Relaxed crystal structures

Na2B12H12 (P21/c), relaxed in r2SCAN:
{"group": "P2_1/c", "cell": {"a": 7.05, "b": 10.478, "c": 9.389, "beta": 132.5}, "sites": [["Na", "4e", 0.1167, 0.1852, 0.4761], ["B", "4e", 0.2098, 0.0278, 0.7799], ["B", "4e", 0.2716, 0.0604, 0.9928], ["B", "4e", 0.2606, 0.6001, 0.4265], ["B", "4e", 0.4196, 0.1546, 0.933], ["B", "4e", 0.4005, 0.6051, 0.3249], ["B", "4e", 0.5012, 0.5515, 0.6712], ["H", "4e", 0.0008, 0.0478, 0.6244], ["H", "4e", 0.1071, 0.0993, 0.9871], ["H", "4e", 0.0906, 0.671, 0.3737], ["H", "4e", 0.3649, 0.2357, 0.3852], ["H", "4e", 0.3319, 0.6793, 0.2011], ["H", "4e", 0.4959, 0.5861, 0.79]]}

Cs2B12I12 (R-3), relaxed in r2SCAN:
{"group": "R-3", "cell": {"a": 10.59, "c": 51.729}, "sites": [["Cs", "6c", 0, 0, 0.1258], ["Cs", "6c", 0, 0, 0.2904], ["B", "18f", 0.0244, 0.1076, 0.5262], ["B", "18f", 0.04, 0.1735, 0.4938], ["B", "18f", 0.0329, 0.9231, 0.9739], ["B", "18f", 0.0531, 0.8752, 0.0062], ["I", "18f", 0.0287, 0.7568, 0.1818], ["I", "18f", 0.0538, 0.2438, 0.5597], ["I", "18f", 0.0482, 0.2634, 0.6516], ["I", "18f", 0.0724, 0.8244, 0.9403]]}
